Relaxed structures from a DFT study of interstitial Mg at the threading edge (a-type) dislocation in GaN (P63mc)

They can include metastable forms and reference structures, such as a clean host or a free molecule. Learned potentials proposed many of the starting structures, and made any amorphous part.

The defect in the dipole's cell (Ga340MgN340, charge -2), relaxed in r2SCAN:
681
Lattice="27.1054 0 -0.0001 1.511 27.6512 -0.0001 0 0 10.3674" pbc="T T T"
Ga 19.519 1.503 0.008
Ga 16.194 1.58 0.005
Ga 22.851 1.573 0.005
Ga 12.812 1.77 0.002
Ga 26.251 1.759 0.002
Ga 2.558 1.945 0.001
Ga 9.419 1.953 0.001
Ga 17.885 4.266 0.001
Ga 21.155 4.255 0.001
Ga 24.455 4.341 -0.001
Ga 4.119 4.737 0.003
Ga 7.864 4.753 0.003
Ga 19.521 7 0
Ga 22.711 7.025 -0.001
Ga 16.339 7.06 -0.001
Ga 10.042 7.394 -0.001
Ga 17.976 9.802 0
Ga 21.07 9.772 -0.001
Ga 24.156 9.849 0
Ga 14.911 9.928 0.002
Ga 27.19 10.035 0.002
Ga 11.896 10.116 0.003
Ga 8.967 10.404 -0.001
Ga 13.497 12.878 -0.001
Ga 10.524 13.108 0.002
Ga 4.451 13.252 0.001
Ga 7.513 13.273 0.002
Ga 12.067 15.846 0.001
Ga 2.904 15.958 0.001
Ga 5.971 16.041 0.003
Ga 9.041 16 0.004
Ga 10.599 18.736 0.003
Ga 4.396 18.785 0.002
Ga 7.504 18.805 0.004
Ga 2.738 21.495 0
Ga 9.089 21.543 0.002
Ga 12.246 21.453 0
Ga 5.912 21.559 0.002
Ga 17.364 23.92 0.001
Ga 24.701 23.945 0.004
Ga 14.053 24.1 -0.001
Ga 28.03 24.127 0
Ga 10.769 24.24 0
Ga 4.228 24.257 0
Ga 7.502 24.295 0
Ga 19.325 26.413 0.02
Ga 22.738 26.42 0.021
Ga 15.904 26.671 0.005
Ga 26.173 26.679 0.005
Ga 2.464 26.86 0.001
Ga 12.527 26.853 0.001
Ga 5.839 27.007 0
Ga 9.164 27.004 0
Ga 21.057 23.375 0.083
N 17.976 9.81 1.946
N 21.074 9.778 1.944
N 14.906 9.943 1.949
N 24.164 9.856 1.944
N 27.207 10.047 1.944
N 11.876 10.133 1.948
N 3.034 10.367 1.927
N 8.941 10.408 1.928
N 5.986 10.641 1.904
N 19.523 12.561 1.931
N 22.57 12.583 1.93
N 16.499 12.694 1.94
N 25.581 12.767 1.937
N 13.504 12.899 1.945
N 1.436 13.054 1.937
N 10.53 13.121 1.941
N 4.438 13.281 1.932
N 7.525 13.301 1.933
N 21.034 15.296 1.899
N 18.036 15.422 1.924
N 24.027 15.467 1.924
N 15.07 15.667 1.939
N 26.982 15.768 1.936
N 12.077 15.864 1.943
N 2.892 15.976 1.939
N 9.053 16.017 1.943
N 5.971 16.055 1.942
N 19.567 18.092 1.892
N 22.487 18.112 1.891
N 16.663 18.424 1.926
N 25.388 18.485 1.924
N 13.657 18.609 1.941
N 1.308 18.685 1.94
N 10.606 18.747 1.946
N 4.395 18.792 1.946
N 7.507 18.812 1.948
N 18.492 21.137 1.935
N 23.556 21.163 1.936
N 19.519 1.501 1.974
N 16.169 1.595 1.969
N 22.878 1.584 1.969
N 26.266 1.737 1.966
N 12.798 1.754 1.966
N 2.567 1.923 1.968
N 9.409 1.935 1.968
N 5.992 2.1 1.975
N 17.882 4.265 1.964
N 21.16 4.253 1.964
N 24.474 4.338 1.963
N 14.581 4.37 1.964
N 0.732 4.501 1.966
N 11.236 4.537 1.967
N 4.167 4.713 1.974
N 7.814 4.73 1.975
N 19.522 7.002 1.956
N 22.727 7.026 1.956
N 16.325 7.065 1.957
N 25.95 7.144 1.956
N 13.12 7.206 1.958
N 2.09 7.359 1.955
N 9.89 7.408 1.956
N 5.209 7.792 1.955
N 6.778 7.802 1.956
N 15.413 21.299 1.951
N 26.653 21.344 1.952
N 12.266 21.449 1.952
N 2.721 21.486 1.952
N 9.095 21.539 1.954
N 5.91 21.553 1.954
N 21.033 23.518 2.042
N 17.44 23.884 1.974
N 24.627 23.902 1.975
N 14.078 24.072 1.961
N 28.008 24.093 1.961
N 4.222 24.235 1.96
N 10.778 24.221 1.96
N 7.503 24.279 1.96
N 19.231 26.476 1.954
N 22.832 26.477 1.954
N 15.879 26.645 1.967
N 26.198 26.647 1.967
N 2.472 26.83 1.964
N 12.52 26.828 1.964
N 5.838 26.982 1.966
N 9.166 26.982 1.966
Ga 19.868 19.934 2.417
Ga 22.184 19.952 2.417
Ga 17.825 0.629 2.589
Ga 21.215 0.63 2.59
Ga 14.458 0.822 2.594
Ga 24.595 0.823 2.594
Ga 0.895 1.009 2.595
Ga 11.073 1.01 2.595
Ga 4.309 1.181 2.592
Ga 7.674 1.182 2.592
Ga 19.519 3.342 2.595
Ga 16.214 3.424 2.595
Ga 22.831 3.412 2.596
Ga 12.879 3.586 2.595
Ga 26.184 3.566 2.595
Ga 2.481 3.757 2.599
Ga 9.495 3.772 2.599
Ga 5.992 3.973 2.599
Ga 17.911 6.103 2.595
Ga 21.13 6.09 2.594
Ga 14.687 6.207 2.594
Ga 24.368 6.171 2.594
Ga 0.523 6.332 2.594
Ga 11.45 6.372 2.594
Ga 3.813 6.531 2.595
Ga 8.174 6.55 2.597
Ga 19.518 8.839 2.594
Ga 16.404 8.905 2.596
Ga 22.643 8.862 2.594
Ga 13.325 9.046 2.598
Ga 25.75 8.977 2.596
Ga 1.695 9.182 2.599
Ga 10.291 9.237 2.6
Ga 4.608 9.546 2.594
Ga 7.376 9.562 2.593
Ga 17.98 11.645 2.591
Ga 21.054 11.609 2.588
Ga 24.124 11.69 2.59
Ga 14.944 11.787 2.594
Ga 27.148 11.889 2.593
Ga 11.944 11.984 2.595
Ga 3.005 12.188 2.594
Ga 8.971 12.228 2.596
Ga 5.986 12.396 2.596
Ga 19.51 14.384 2.578
Ga 22.57 14.406 2.578
Ga 16.493 14.532 2.587
Ga 25.582 14.603 2.587
Ga 13.517 14.75 2.59
Ga 1.44 14.887 2.591
Ga 10.524 14.954 2.594
Ga 4.448 15.085 2.596
Ga 7.505 15.106 2.597
Ga 21.034 17.093 2.557
Ga 18.042 17.251 2.571
Ga 24.023 17.295 2.571
Ga 15.109 17.52 2.583
Ga 26.953 17.61 2.584
Ga 12.097 17.704 2.591
Ga 2.873 17.801 2.593
Ga 9.044 17.842 2.595
Ga 5.955 17.877 2.595
Ga 16.91 20.256 2.594
Ga 25.149 20.308 2.595
Ga 13.805 20.445 2.59
Ga 1.165 20.513 2.592
Ga 4.329 20.621 2.593
Ga 7.5 20.642 2.594
Ga 10.663 20.58 2.593
Ga 19.153 22.908 2.57
Ga 22.911 22.928 2.578
Ga 15.717 23.123 2.582
Ga 26.358 23.163 2.584
Ga 2.59 23.315 2.589
Ga 12.399 23.281 2.589
Ga 5.871 23.387 2.591
Ga 9.13 23.374 2.591
Mg 21.03 25.524 2.564
Ga 17.563 25.722 2.586
Ga 24.506 25.737 2.588
Ga 14.172 25.902 2.592
Ga 27.914 25.92 2.593
Ga 4.18 26.072 2.591
Ga 7.502 26.12 2.591
Ga 10.818 26.06 2.591
N 20.231 19.876 4.441
N 21.823 19.889 4.441
N 17.913 6.113 4.549
N 21.125 6.101 4.548
N 14.711 6.208 4.548
N 24.344 6.177 4.547
N 0.443 6.324 4.543
N 11.533 6.361 4.544
N 3.557 6.491 4.524
N 8.436 6.509 4.525
N 19.515 8.834 4.539
N 16.405 8.896 4.54
N 22.639 8.857 4.538
N 13.341 9.032 4.54
N 25.735 8.966 4.537
N 1.658 9.163 4.534
N 10.331 9.215 4.536
N 4.537 9.532 4.505
N 7.451 9.548 4.506
N 17.969 11.627 4.53
N 21.054 11.593 4.529
N 24.134 11.672 4.529
N 14.937 11.771 4.536
N 27.154 11.874 4.533
N 11.939 11.964 4.538
N 3.002 12.182 4.525
N 8.976 12.222 4.527
N 5.988 12.36 4.515
N 19.5 14.353 4.512
N 22.583 14.375 4.511
N 16.488 14.519 4.526
N 25.59 14.592 4.525
N 13.508 14.729 4.535
N 1.448 14.875 4.53
N 10.516 14.941 4.535
N 4.455 15.067 4.53
N 7.498 15.087 4.531
N 21.036 17.025 4.475
N 18.073 17.247 4.501
N 23.996 17.293 4.5
N 15.125 17.5 4.529
N 26.938 17.596 4.527
N 12.1 17.69 4.537
N 2.87 17.789 4.535
N 9.04 17.83 4.539
N 5.952 17.868 4.538
N 17.075 20.236 4.542
N 24.987 20.292 4.542
N 13.857 20.435 4.545
N 28.22 20.506 4.544
N 4.313 20.62 4.545
N 7.499 20.641 4.546
N 10.676 20.575 4.546
N 15.727 23.124 4.547
N 26.348 23.168 4.548
N 17.837 0.677 4.567
N 21.202 0.679 4.567
N 14.457 0.85 4.559
N 24.595 0.854 4.559
N 0.895 1.037 4.559
N 11.072 1.034 4.559
N 4.314 1.213 4.563
N 7.668 1.212 4.563
N 16.215 3.443 4.558
N 19.518 3.377 4.557
N 22.828 3.433 4.558
N 12.884 3.602 4.556
N 26.177 3.587 4.556
N 2.469 3.772 4.562
N 9.508 3.784 4.563
N 5.993 4.034 4.575
N 19.162 22.936 4.558
N 22.902 22.957 4.562
N 2.585 23.326 4.55
N 12.403 23.288 4.551
N 5.87 23.396 4.55
N 9.13 23.382 4.551
N 17.575 25.741 4.564
N 24.492 25.759 4.565
N 14.177 25.922 4.556
N 27.909 25.945 4.556
N 4.182 26.096 4.556
N 7.502 26.138 4.555
N 10.815 26.081 4.556
N 21.03 25.568 4.664
Ga 4.882 7.709 5.09
Ga 7.108 7.723 5.091
Ga 19.642 18.119 5.148
Ga 22.415 18.138 5.149
Ga 19.519 1.518 5.182
Ga 16.192 1.588 5.186
Ga 22.853 1.58 5.186
Ga 12.817 1.763 5.185
Ga 26.246 1.751 5.185
Ga 2.554 1.939 5.185
Ga 9.422 1.948 5.185
Ga 5.992 2.126 5.182
Ga 17.884 4.27 5.184
Ga 21.157 4.259 5.184
Ga 24.457 4.343 5.184
Ga 14.596 4.371 5.184
Ga 0.705 4.508 5.181
Ga 11.264 4.539 5.18
Ga 4.118 4.735 5.187
Ga 7.865 4.751 5.187
Ga 19.521 7.001 5.184
Ga 22.712 7.026 5.183
Ga 16.338 7.062 5.183
Ga 25.902 7.141 5.182
Ga 13.17 7.199 5.182
Ga 1.94 7.349 5.182
Ga 10.043 7.394 5.183
Ga 17.975 9.802 5.184
Ga 21.07 9.772 5.183
Ga 24.157 9.849 5.185
Ga 14.913 9.934 5.185
Ga 27.188 10.04 5.185
Ga 11.896 10.119 5.187
Ga 3.009 10.368 5.182
Ga 8.968 10.406 5.183
Ga 5.988 10.566 5.172
Ga 19.518 12.55 5.18
Ga 22.574 12.573 5.18
Ga 16.496 12.689 5.181
Ga 25.583 12.764 5.181
Ga 13.5 12.884 5.184
Ga 1.441 13.049 5.183
Ga 10.526 13.111 5.186
Ga 4.449 13.255 5.185
Ga 7.513 13.274 5.186
Ga 21.035 15.275 5.175
Ga 18.05 15.429 5.171
Ga 24.016 15.475 5.172
Ga 15.072 15.655 5.179
Ga 26.982 15.761 5.18
Ga 12.075 15.851 5.185
Ga 2.897 15.963 5.186
Ga 5.968 16.044 5.187
Ga 9.044 16.002 5.188
Ga 16.713 18.409 5.179
Ga 25.341 18.473 5.181
Ga 13.683 18.595 5.184
Ga 1.283 18.675 5.184
Ga 10.612 18.737 5.187
Ga 4.384 18.786 5.187
Ga 7.504 18.806 5.188
Ga 18.816 21.117 5.163
Ga 23.239 21.142 5.165
Ga 15.53 21.288 5.172
Ga 26.539 21.337 5.173
Ga 12.309 21.445 5.181
Ga 2.679 21.488 5.181
Ga 9.105 21.539 5.184
Ga 5.898 21.556 5.184
Ga 21.029 23.706 5.217
Ga 17.492 23.892 5.169
Ga 24.575 23.913 5.172
Ga 14.112 24.078 5.179
Ga 27.974 24.104 5.18
Ga 4.209 24.248 5.182
Ga 10.79 24.23 5.182
Ga 7.503 24.289 5.183
Ga 19.361 26.453 5.203
Ga 22.699 26.456 5.204
Ga 15.929 26.652 5.185
Ga 26.147 26.659 5.186
Ga 2.451 26.847 5.185
Ga 12.539 26.841 5.184
Ga 5.836 27 5.183
Ga 9.168 26.998 5.183
N 12.804 1.748 7.149
N 26.26 1.732 7.149
N 21.16 4.249 7.147
N 17.883 4.262 7.147
N 24.468 4.33 7.148
N 14.586 4.362 7.149
N 0.73 4.498 7.149
N 19.522 7 7.14
N 22.727 7.024 7.139
N 16.325 7.063 7.141
N 25.948 7.141 7.14
N 13.122 7.203 7.142
N 2.089 7.358 7.138
N 9.891 7.407 7.14
N 5.209 7.792 7.138
N 6.778 7.802 7.139
N 17.977 9.81 7.13
N 21.074 9.777 7.128
N 14.906 9.942 7.132
N 24.164 9.856 7.128
N 27.206 10.046 7.128
N 11.877 10.132 7.131
N 3.033 10.367 7.11
N 8.941 10.408 7.112
N 5.987 10.641 7.088
N 19.523 12.562 7.116
N 22.569 12.585 7.115
N 16.499 12.695 7.121
N 25.58 12.768 7.119
N 13.504 12.899 7.128
N 1.436 13.054 7.121
N 10.53 13.121 7.124
N 4.437 13.281 7.116
N 7.525 13.301 7.117
N 21.034 15.302 7.097
N 18.038 15.425 7.102
N 24.025 15.47 7.102
N 15.07 15.667 7.122
N 26.982 15.768 7.119
N 12.078 15.864 7.126
N 2.891 15.976 7.123
N 9.053 16.017 7.126
N 5.971 16.055 7.125
N 19.565 18.115 7.058
N 22.489 18.134 7.058
N 16.663 18.42 7.112
N 25.388 18.481 7.112
N 13.659 18.608 7.124
N 1.305 18.684 7.123
N 10.607 18.747 7.129
N 4.394 18.792 7.129
N 7.507 18.812 7.13
N 18.546 21.115 7.076
N 23.501 21.142 7.079
N 15.424 21.301 7.111
N 26.641 21.345 7.112
N 12.271 21.449 7.129
N 2.716 21.486 7.129
N 9.097 21.539 7.134
N 5.909 21.553 7.134
N 17.43 23.879 7.123
N 24.634 23.896 7.127
N 14.079 24.071 7.136
N 28.007 24.092 7.137
N 4.221 24.235 7.141
N 10.778 24.221 7.141
N 7.503 24.279 7.142
N 15.902 26.638 7.147
N 26.175 26.64 7.147
N 2.466 26.828 7.146
N 12.526 26.826 7.146
N 5.837 26.982 7.149
N 9.168 26.981 7.149
N 19.519 1.501 7.151
N 16.186 1.57 7.154
N 22.86 1.559 7.154
N 2.566 1.921 7.151
N 9.411 1.934 7.152
N 5.992 2.099 7.158
N 11.238 4.535 7.15
N 4.167 4.712 7.157
N 7.814 4.729 7.158
N 21.03 23.569 7.203
N 19.329 26.421 7.188
N 22.732 26.423 7.187
Ga 21.033 17.116 7.732
Ga 19.878 19.931 7.748
Ga 22.174 19.949 7.749
Ga 16.915 20.257 7.744
Ga 25.142 20.311 7.746
Ga 17.848 0.625 7.788
Ga 21.191 0.626 7.788
Ga 14.463 0.817 7.779
Ga 24.59 0.816 7.779
Ga 0.893 1.008 7.778
Ga 11.075 1.008 7.778
Ga 4.308 1.181 7.775
Ga 7.674 1.181 7.775
Ga 19.519 3.342 7.78
Ga 16.22 3.412 7.779
Ga 22.824 3.399 7.779
Ga 12.881 3.582 7.779
Ga 26.182 3.562 7.779
Ga 2.48 3.756 7.782
Ga 9.496 3.771 7.782
Ga 5.992 3.973 7.782
Ga 17.91 6.101 7.779
Ga 21.13 6.087 7.778
Ga 14.69 6.202 7.778
Ga 24.365 6.166 7.778
Ga 0.522 6.33 7.777
Ga 11.451 6.37 7.777
Ga 3.812 6.53 7.779
Ga 8.175 6.55 7.78
Ga 19.519 8.838 7.778
Ga 16.405 8.904 7.779
Ga 22.643 8.861 7.778
Ga 13.326 9.044 7.781
Ga 25.749 8.976 7.78
Ga 1.695 9.181 7.782
Ga 10.291 9.236 7.783
Ga 4.608 9.546 7.777
Ga 7.376 9.561 7.777
Ga 17.98 11.645 7.774
Ga 21.054 11.61 7.772
Ga 24.124 11.69 7.774
Ga 14.945 11.787 7.777
Ga 27.147 11.889 7.775
Ga 11.945 11.983 7.778
Ga 3.005 12.187 7.778
Ga 8.971 12.228 7.779
Ga 5.986 12.396 7.779
Ga 19.508 14.387 7.765
Ga 22.572 14.409 7.764
Ga 16.495 14.533 7.768
Ga 25.581 14.604 7.768
Ga 13.517 14.75 7.774
Ga 1.44 14.887 7.775
Ga 10.524 14.954 7.778
Ga 4.448 15.085 7.78
Ga 7.505 15.106 7.781
Ga 18.05 17.255 7.756
Ga 24.015 17.298 7.757
Ga 15.108 17.518 7.771
Ga 26.954 17.608 7.772
Ga 12.097 17.704 7.775
Ga 2.873 17.801 7.777
Ga 9.044 17.842 7.778
Ga 5.955 17.878 7.778
Ga 13.808 20.447 7.762
Ga 1.16 20.514 7.764
Ga 4.327 20.622 7.772
Ga 7.5 20.643 7.774
Ga 10.664 20.581 7.771
Ga 19.046 22.88 7.804
Ga 23.005 22.905 7.802
Ga 15.701 23.12 7.765
Ga 26.372 23.159 7.765
Ga 2.592 23.315 7.769
Ga 12.396 23.281 7.768
Ga 5.872 23.387 7.772
Ga 9.13 23.374 7.772
Ga 21.029 25.455 7.827
Ga 17.566 25.699 7.778
Ga 24.501 25.714 7.779
Ga 14.178 25.9 7.772
Ga 27.908 25.918 7.773
Ga 4.178 26.072 7.773
Ga 7.502 26.12 7.773
Ga 10.82 26.06 7.773
N 17.844 0.654 9.749
N 21.195 0.658 9.749
N 14.45 0.861 9.741
N 24.603 0.866 9.741
N 0.9 1.047 9.741
N 11.067 1.043 9.742
N 4.316 1.218 9.746
N 7.667 1.217 9.746
N 16.218 3.435 9.74
N 19.518 3.366 9.743
N 22.825 3.426 9.74
N 12.883 3.606 9.739
N 26.179 3.592 9.739
N 2.47 3.776 9.746
N 9.506 3.787 9.746
N 17.914 6.109 9.732
N 21.124 6.098 9.732
N 14.712 6.206 9.731
N 24.342 6.175 9.73
N 0.443 6.326 9.727
N 11.532 6.362 9.728
N 3.558 6.492 9.707
N 8.436 6.51 9.708
N 19.516 8.833 9.723
N 16.406 8.894 9.724
N 22.638 8.856 9.722
N 13.34 9.028 9.723
N 25.734 8.964 9.72
N 1.66 9.161 9.717
N 10.33 9.214 9.72
N 4.538 9.53 9.688
N 7.451 9.546 9.689
N 17.971 11.627 9.714
N 21.053 11.594 9.712
N 24.132 11.672 9.713
N 14.932 11.762 9.718
N 27.16 11.865 9.716
N 11.936 11.959 9.721
N 3.006 12.177 9.708
N 8.975 12.219 9.711
N 5.989 12.357 9.698
N 19.5 14.361 9.698
N 22.582 14.383 9.697
N 16.47 14.497 9.707
N 25.609 14.569 9.706
N 13.495 14.719 9.718
N 1.461 14.864 9.712
N 10.51 14.936 9.718
N 4.461 15.062 9.713
N 7.498 15.084 9.714
N 21.035 17.082 9.658
N 18.007 17.198 9.684
N 24.062 17.242 9.684
N 15.077 17.478 9.713
N 26.985 17.575 9.711
N 12.076 17.681 9.72
N 2.892 17.781 9.717
N 9.033 17.826 9.721
N 5.958 17.863 9.72
N 19.566 19.841 9.684
N 22.496 19.861 9.682
N 16.763 20.22 9.69
N 25.294 20.282 9.691
N 13.744 20.429 9.717
N 1.222 20.502 9.717
N 4.348 20.617 9.724
N 7.498 20.639 9.726
N 10.639 20.572 9.725
N 18.822 22.898 9.715
N 23.223 22.935 9.721
N 15.615 23.136 9.732
N 26.453 23.182 9.732
N 2.622 23.333 9.732
N 12.363 23.294 9.732
N 5.878 23.399 9.733
N 9.119 23.385 9.733
N 17.526 25.755 9.735
N 24.543 25.775 9.735
N 14.155 25.938 9.736
N 27.93 25.962 9.736
N 4.19 26.104 9.739
N 7.502 26.143 9.738
N 10.806 26.089 9.739
N 5.993 4.036 9.758
N 21.033 25.427 9.807
Ga 4.883 7.708 10.274
Ga 7.108 7.723 10.275
Ga 21.035 15.305 10.342
Ga 19.561 18.088 10.339
Ga 22.495 18.109 10.339
Ga 16.655 18.396 10.348
Ga 25.397 18.462 10.348
Ga 21.024 20.91 10.316
Ga 18.351 21.129 10.34
Ga 23.696 21.162 10.343
Ga 5.992 2.13 10.365
Ga 14.598 4.368 10.366
Ga 0.706 4.51 10.364
Ga 11.262 4.542 10.364
Ga 25.901 7.14 10.365
Ga 13.17 7.196 10.365
Ga 1.941 7.348 10.366
Ga 3.01 10.365 10.366
Ga 5.988 10.564 10.355
Ga 19.52 12.555 10.362
Ga 22.572 12.578 10.362
Ga 16.489 12.677 10.365
Ga 25.59 12.751 10.365
Ga 1.444 13.042 10.366
Ga 18.025 15.405 10.357
Ga 24.041 15.45 10.358
Ga 15.058 15.642 10.361
Ga 26.996 15.748 10.362
Ga 13.65 18.592 10.364
Ga 1.314 18.672 10.365
Ga 15.356 21.307 10.363
Ga 26.709 21.358 10.365
